Relaxed point defects in K2Mg2PAs (Pmma)

Each is one defect in a periodic cell, named by the atoms that it adds and removes. Nearby atoms may have rearranged, and its site needn't be the most stable one. Unless it was free, the lattice is the bulk crystal's, which may come from another functional.

One K vacancy (As16K31Mg32P16, charge -1), relaxed in r2SCAN:
95
Lattice="0 12.7232 -7.6651 0 12.7232 7.6651 12.7239 0 -7.6651" pbc="T T T"
K 11.377 12.722 -12.412
K 11.139 9.556 -10.353
K 7.967 12.723 -10.439
K 11.139 15.89 -10.353
As 7.946 9.538 -9.108
P 4.788 12.723 -9.066
As 7.946 15.908 -9.108
P 11.13 6.354 -9.02
P 11.069 12.723 -9.012
P 11.13 19.092 -9.02
Mg 3.181 11.164 -7.698
Mg 3.181 14.282 -7.698
Mg 9.548 4.796 -7.64
Mg 6.356 7.926 -7.64
Mg 9.546 7.923 -7.637
Mg 6.349 11.176 -7.629
Mg 9.53 11.168 -7.634
Mg 6.349 14.27 -7.629
Mg 9.53 14.277 -7.634
Mg 6.356 17.52 -7.64
Mg 9.546 17.523 -7.637
Mg 9.548 20.65 -7.639
P 1.59 12.723 -6.393
P 7.951 6.361 -6.253
P 7.951 19.085 -6.253
As 11.147 3.168 -6.172
As 11.139 9.548 -6.19
As 4.757 9.555 -6.172
P 7.929 12.723 -6.241
As 4.757 15.891 -6.172
As 11.139 15.898 -6.19
As 11.147 22.278 -6.172
K 7.959 3.167 -4.922
K 4.755 6.365 -4.864
K 11.149 6.356 -4.864
K 7.946 9.554 -4.922
K 11.16 12.722 -4.916
K 7.946 15.892 -4.922
K 4.755 19.08 -4.864
K 11.15 19.089 -4.864
K 7.959 22.278 -4.922
K 1.59 9.742 -4.838
K 1.59 15.704 -4.838
K 4.526 12.723 -4.747
K 1.59 6.374 -2.779
K 7.952 6.362 -2.752
K 7.935 12.723 -2.774
K 1.59 19.073 -2.778
K 7.952 19.085 -2.752
K 4.778 3.184 -2.716
K 11.127 9.539 -2.716
K 4.766 9.555 -2.688
K 4.766 15.891 -2.688
K 11.127 15.907 -2.716
K 4.778 22.262 -2.716
As 1.59 3.197 -1.492
As 1.59 22.249 -1.492
P 4.774 6.355 -1.356
As 1.59 9.492 -1.446
As 7.959 9.538 -1.443
P 11.117 12.723 -1.402
As 7.958 15.908 -1.443
As 1.59 15.954 -1.446
P 4.774 19.091 -1.356
P 4.835 12.723 -1.346
Mg 0.025 11.19 -0.077
Mg 3.155 11.19 -0.077
Mg 0.026 14.256 -0.077
Mg 3.155 14.256 -0.077
Mg -0.001 1.559 -0.033
Mg 0.012 4.79 0.03
Mg 3.169 4.79 0.03
Mg 0.007 7.912 0.024
Mg 3.173 7.913 0.024
Mg 6.358 7.924 0.028
Mg 6.375 11.169 0.032
Mg 9.556 11.176 0.035
Mg 6.375 14.278 0.032
Mg 9.556 14.27 0.035
Mg 0.007 17.534 0.024
Mg 3.174 17.534 0.024
Mg 6.358 17.523 0.028
Mg 0.012 20.656 0.03
Mg 3.169 20.656 0.03
Mg -0.001 23.887 -0.033
P 1.59 6.339 1.419
P 1.59 12.723 1.372
P 7.977 12.723 1.424
P 1.59 19.107 1.419
As 4.765 9.548 1.475
As 4.766 15.898 1.476
K 1.59 9.569 2.688
K 4.745 12.722 2.75
K 1.59 15.877 2.688
K 1.59 12.723 4.884

One Mg vacancy (As16K32Mg31P16, charge -2), relaxed in r2SCAN:
95
Lattice="0 12.7232 -7.6651 0 12.7232 7.6651 12.7239 0 -7.6651" pbc="T T T"
K 11.273 12.844 -12.693
K 7.98 12.735 -10.466
K 11.143 9.568 -10.402
K 11.12 15.922 -10.39
As 7.957 9.55 -9.158
P 11.128 6.364 -9.05
As 7.951 15.911 -9.123
P 4.768 12.719 -9.048
P 11.134 12.729 -9.049
P 11.129 19.092 -9.034
Mg 6.36 7.924 -7.674
Mg 9.542 7.917 -7.681
Mg 6.355 11.165 -7.68
Mg 9.54 11.164 -7.676
Mg 3.037 14.276 -7.665
Mg 6.321 14.285 -7.663
Mg 9.536 14.286 -7.665
Mg 9.54 17.533 -7.653
Mg 9.541 4.806 -7.619
Mg 3.188 11.157 -7.616
Mg 6.354 17.529 -7.648
Mg 9.542 20.655 -7.648
P 7.92 6.397 -6.29
P 7.95 12.721 -6.296
P 7.956 19.084 -6.26
As 4.807 9.509 -6.195
As 11.13 9.544 -6.206
P 1.712 12.609 -6.176
As 4.767 15.91 -6.191
As 11.137 15.906 -6.189
As 11.131 22.277 -6.194
As 11.034 3.285 -6.122
K 1.469 15.763 -5.097
K 7.942 3.173 -4.951
K 1.585 9.551 -4.958
K 4.767 6.356 -4.88
K 11.142 6.372 -4.889
K 7.96 9.547 -4.942
K 4.764 12.728 -4.894
K 11.114 12.71 -4.884
K 7.968 15.898 -4.928
K 4.749 19.07 -4.888
K 11.142 19.067 -4.863
K 7.968 22.289 -4.948
K 1.582 6.373 -2.777
K 7.957 6.357 -2.786
K 1.61 12.711 -2.782
K 7.96 12.729 -2.772
K 1.582 19.068 -2.803
K 7.975 19.071 -2.777
K 4.782 3.174 -2.715
K 4.764 9.548 -2.724
K 11.139 9.552 -2.708
K 4.756 15.899 -2.738
K 4.756 22.29 -2.718
K 11.255 15.765 -2.57
As 1.69 3.285 -1.543
As 1.594 9.544 -1.459
As 7.918 9.509 -1.47
P 11.012 12.61 -1.49
As 1.587 15.906 -1.477
As 7.957 15.91 -1.474
As 1.593 22.277 -1.472
P 4.804 6.397 -1.376
P 4.775 12.721 -1.37
P 4.768 19.084 -1.405
Mg 0 4.685 0
Mg 3.183 4.806 -0.047
Mg 0 7.885 0
Mg 3.182 7.917 0.015
Mg 6.364 7.924 0.008
Mg 0 11.163 0
Mg 3.184 11.164 0.01
Mg 6.369 11.165 0.014
Mg 9.536 11.157 -0.05
Mg 0 14.287 0
Mg 3.188 14.286 -0.001
Mg 6.403 14.285 -0.003
Mg 9.687 14.276 -0.001
Mg 0 17.538 0
Mg 3.184 17.532 -0.012
Mg 6.37 17.529 -0.018
Mg 0 20.69 -0.001
Mg 3.182 20.655 -0.018
Mg 0 24.067 -0.001
P 1.596 6.363 1.385
P 1.59 12.729 1.383
P 7.957 12.719 1.381
P 1.595 19.091 1.369
As 4.767 9.55 1.492
As 4.773 15.911 1.457
K 1.581 9.567 2.737
K 1.604 15.922 2.724
K 4.745 12.734 2.8
K 1.452 12.845 5.026
